Relaxed crystal structures

Zr2Se3S3 (Pm), relaxed in r2SCAN+rVV10:
{"group": "Pm", "cell": {"a": 5.344, "b": 3.707, "c": 9.338, "beta": 97.82}, "sites": [["Zr", "1a", 0, 0, 0], ["Zr", "1b", 0.4259, 0.5, 0.6782], ["Se", "1a", 0.1746, 0, 0.495], ["Se", "1a", 0.4753, 0, 0.8962], ["Se", "1b", 0.9498, 0.5, 0.7826], ["S", "1a", 0.5941, 0, 0.5193], ["S", "1b", 0.2358, 0.5, 0.1633], ["S", "1b", 0.8482, 0.5, 0.1671]]}

Zr2Se3S3 (Pm), relaxed in r2SCAN+rVV10:
{"group": "Pm", "cell": {"a": 5.23, "b": 3.692, "c": 9.358, "beta": 97.25}, "sites": [["Zr", "1a", 0, 0, 0], ["Zr", "1b", 0.4366, 0.5, 0.705], ["S", "1a", 0.4789, 0, 0.9032], ["S", "1b", 0.9573, 0.5, 0.8021], ["Se", "1b", 0.2714, 0.5, 0.1739], ["Se", "1b", 0.8276, 0.5, 0.1873], ["Se", "1a", 0.1853, 0, 0.5177], ["S", "1a", 0.6127, 0, 0.5447]]}
